Relaxed structures: Pm-3m LaAlO3(110) on R3m RbIO3(11-20)

3 cells of LaAlO3(110) on 2 of RbIO3(11-20), with [1-11] along [1-102]; the film is strained by −3.2% and −3.4% in the plane and +1.9% along its normal. The learned potential PET-MAD placed the film on the substrate, for up to three pairs of terminations. DFT then relaxed up to 6 Å on each side of the interface, with the rest of the substrate held and the rest of the film rigid, and the same atoms of each slab alone.

The interface (21 Al, 12 I, 21 La, 99 O and 12 Rb atoms), relaxed in r2SCAN+rVV10:
165
Lattice="0.0132 6.3239 0 -8.9367 0 0 0 0 51.2" pbc="T T F"
O -6.661 1.741 6.783
O -2.193 1.741 6.783
I -6.609 0.272 7.843
I -2.141 0.272 7.843
O -4.798 6.238 7.908
O -0.33 6.238 7.908
Rb -8.902 3.224 7.992
Rb -4.433 3.224 7.992
O -6.841 1.084 9.463
O -2.373 1.084 9.463
O -6.773 4.351 9.633
O -2.305 4.351 9.633
O -4.817 2.99 11.065
O -0.349 2.99 11.065
I -6.64 3.216 11.066
I -2.171 3.216 11.066
Rb -4.486 6.262 11.077
Rb -0.017 6.262 11.077
O -6.787 4.411 12.45
O -2.319 4.411 12.45
O -6.794 1.249 12.849
O -2.325 1.249 12.849
I -6.647 0.079 14.228
I -2.178 0.079 14.228
Rb -4.461 3.163 14.228
Rb 0.007 3.163 14.228
O -4.831 6.191 14.228
O -0.363 6.191 14.228
O -6.794 1.249 15.607
O -2.325 1.249 15.607
O -6.787 4.411 16.006
O -2.319 4.411 16.006
Rb -4.468 0.001 17.385
Rb 0.001 0.001 17.385
O -4.838 3.029 17.385
O -0.369 3.029 17.385
I -6.64 3.241 17.385
I -2.172 3.241 17.385
O -6.787 4.411 18.765
O -2.319 4.411 18.765
O -6.794 1.249 19.163
O -2.325 1.249 19.163
Rb -4.469 3.182 20.449
O -4.796 6.213 20.512
O -0.299 6.153 20.476
I -6.62 0.121 20.578
I -2.106 0.107 20.552
Rb -8.855 3.204 20.813
O -6.723 1.335 21.916
O -2.143 1.357 21.867
O -7.288 4.441 22.926
O -2.098 4.593 22.881
O -4.667 3.878 23.174
Rb -4.372 0.308 23.394
Rb -0.021 0.12 23.794
I -2.556 3.168 23.902
I -6.254 3.695 24.208
O -0.878 2.803 24.509
O -5.899 5.249 25.203
O -3.167 3.782 25.55
O -4.642 1.445 25.902
O -7.574 3.505 25.851
O -1.575 5.778 25.927
O -8.088 6.034 26.833
La -0.786 3.794 26.936
Al -3.767 2.625 27.04
Al -6.745 4.764 27.039
La -3.691 5.867 26.956
O -2.157 1.713 27.052
Al -0.807 0.5 27.159
La -6.639 1.648 27.19
O -5.228 3.736 27.203
O -8.902 1.668 28.336
O -2.935 3.791 28.333
O -5.94 5.902 28.322
O -7.527 3.86 28.45
O -4.383 1.657 28.516
O -1.39 5.871 28.549
O -6.686 1.672 29.736
Al -5.19 0.59 29.788
La -2.231 1.656 29.781
Al -8.202 2.713 29.771
La -5.184 3.769 29.764
Al -2.226 4.792 29.787
O -3.715 5.838 29.784
La -8.181 5.85 29.835
O -0.765 3.715 29.852
O -8.914 1.61 31.124
O -3.003 3.732 31.123
O -5.968 5.857 31.113
O -4.482 1.619 31.181
O -7.442 3.738 31.157
O -1.495 5.837 31.188
Al -0.743 0.588 32.511
La -6.698 1.642 32.511
O -2.23 1.642 32.511
Al -3.717 2.696 32.511
O -5.204 3.75 32.511
La -0.736 3.75 32.511
Al -6.691 4.804 32.511
O -8.179 5.858 32.511
La -3.71 5.858 32.511
O -8.932 1.642 33.871
O -4.464 1.642 33.871
O -7.439 3.75 33.871
O -2.97 3.75 33.871
O -5.945 5.858 33.871
O -1.476 5.858 33.871
Al -5.211 0.588 35.23
O -6.698 1.642 35.23
La -2.23 1.642 35.23
Al -8.185 2.696 35.23
La -5.204 3.75 35.23
O -0.736 3.75 35.23
Al -2.223 4.804 35.23
La -8.179 5.858 35.23
O -3.71 5.858 35.23
O -8.932 1.642 36.59
O -4.464 1.642 36.59
O -7.439 3.75 36.59
O -2.97 3.75 36.59
O -5.945 5.858 36.59
O -1.476 5.858 36.59
Al -0.743 0.588 37.949
La -6.698 1.642 37.949
O -2.23 1.642 37.949
Al -3.717 2.696 37.949
O -5.204 3.75 37.949
La -0.736 3.75 37.949
Al -6.691 4.804 37.949
O -8.179 5.858 37.949
La -3.71 5.858 37.949
O -4.482 1.618 39.269
O -0.01 1.625 39.327
O -7.457 3.726 39.269
O -2.984 3.733 39.327
O -5.959 5.841 39.327
O -1.494 5.834 39.269
La -2.22 1.651 40.63
La -5.195 3.759 40.63
La -8.169 5.867 40.63
Al -5.216 0.582 40.677
O -6.705 1.632 40.664
Al -8.19 2.69 40.677
O -0.743 3.74 40.664
Al -2.228 4.798 40.677
O -3.717 5.848 40.664
O -4.423 1.705 41.907
O -7.397 3.813 41.907
O -1.435 5.921 41.907
O -8.926 1.653 42.112
O -2.963 3.761 42.112
O -5.938 5.869 42.112
Al -0.824 0.475 43.357
La -6.672 1.676 43.435
Al -3.798 2.583 43.357
La -0.71 3.784 43.435
Al -6.773 4.691 43.357
La -3.684 5.892 43.435
O -2.123 1.795 43.61
O -5.097 3.903 43.61
O -8.072 6.011 43.61
O -4.648 1.378 44.454
O -7.623 3.486 44.454
O -1.661 5.593 44.454

The strained slab of Pm-3m LaAlO3(110) alone (21 Al, 21 La and 63 O atoms), relaxed in r2SCAN+rVV10:
105
Lattice="0.0132 6.3239 0 -8.9367 0 0 0 0 32" pbc="T T F"
O -4.653 1.345 6.762
O -7.627 3.454 6.762
O -1.665 5.562 6.762
O -2.135 1.746 7.625
O -5.109 3.853 7.626
O -8.084 5.961 7.626
La -6.688 1.626 7.747
La -0.726 3.734 7.746
La -3.7 5.841 7.746
Al -0.836 0.427 7.865
Al -3.81 2.534 7.865
Al -6.785 4.642 7.865
O 0.003 1.61 9.092
O -2.971 3.717 9.092
O -5.946 5.826 9.092
O -4.429 1.661 9.311
O -7.404 3.769 9.311
O -1.442 5.877 9.311
Al -5.225 0.538 10.541
O -6.717 1.587 10.55
Al -8.2 2.646 10.541
Al -2.237 4.754 10.541
La -2.232 1.609 10.579
La -5.206 3.717 10.579
O -0.754 3.695 10.55
La -8.181 5.825 10.579
O -3.729 5.803 10.55
O -0.02 1.577 11.888
O -2.994 3.685 11.888
O -5.969 5.793 11.888
O -4.493 1.571 11.955
O -7.467 3.679 11.955
O -1.505 5.787 11.955
Al -0.752 0.545 13.281
La -6.707 1.599 13.281
O -2.239 1.599 13.281
Al -3.726 2.653 13.281
O -5.214 3.707 13.281
La -0.745 3.707 13.281
Al -6.701 4.761 13.281
O -8.188 5.814 13.281
La -3.72 5.814 13.281
O -4.473 1.599 14.641
O -0.005 1.599 14.641
O -7.448 3.707 14.641
O -2.979 3.707 14.641
O -5.954 5.814 14.641
O -1.486 5.814 14.641
Al -5.22 0.545 16
O -6.707 1.599 16
La -2.239 1.599 16
Al -8.195 2.653 16
La -5.214 3.707 16
O -0.745 3.707 16
Al -2.233 4.761 16
La -8.188 5.814 16
O -3.72 5.814 16
O -4.473 1.599 17.36
O -0.005 1.599 17.36
O -7.448 3.707 17.36
O -2.979 3.707 17.36
O -5.954 5.814 17.36
O -1.486 5.814 17.36
Al -0.752 0.545 18.719
La -6.707 1.599 18.719
O -2.239 1.599 18.719
Al -3.726 2.653 18.719
O -5.214 3.707 18.719
La -0.745 3.707 18.719
Al -6.701 4.761 18.719
O -8.188 5.814 18.719
La -3.72 5.814 18.719
O -4.492 1.575 20.039
O -7.466 3.683 20.039
O -1.504 5.791 20.039
O -0.019 1.582 20.097
O -2.994 3.69 20.097
O -5.968 5.798 20.097
Al -5.225 0.539 21.447
O -6.714 1.589 21.434
La -2.23 1.608 21.4
Al -8.2 2.647 21.447
La -5.204 3.716 21.4
O -0.752 3.697 21.434
Al -2.237 4.755 21.447
La -8.179 5.824 21.4
O -3.727 5.805 21.434
O -4.432 1.662 22.677
O -7.407 3.77 22.677
O -1.444 5.878 22.677
O 0.002 1.609 22.882
O -2.973 3.717 22.882
O -5.947 5.825 22.882
Al -0.833 0.432 24.127
Al -3.808 2.54 24.127
Al -6.782 4.648 24.127
La -6.681 1.633 24.205
La -0.719 3.741 24.205
La -3.694 5.849 24.205
O -2.132 1.752 24.38
O -5.106 3.86 24.38
O -8.081 5.968 24.38
O -4.658 1.335 25.224
O -7.632 3.442 25.224
O -1.67 5.55 25.224
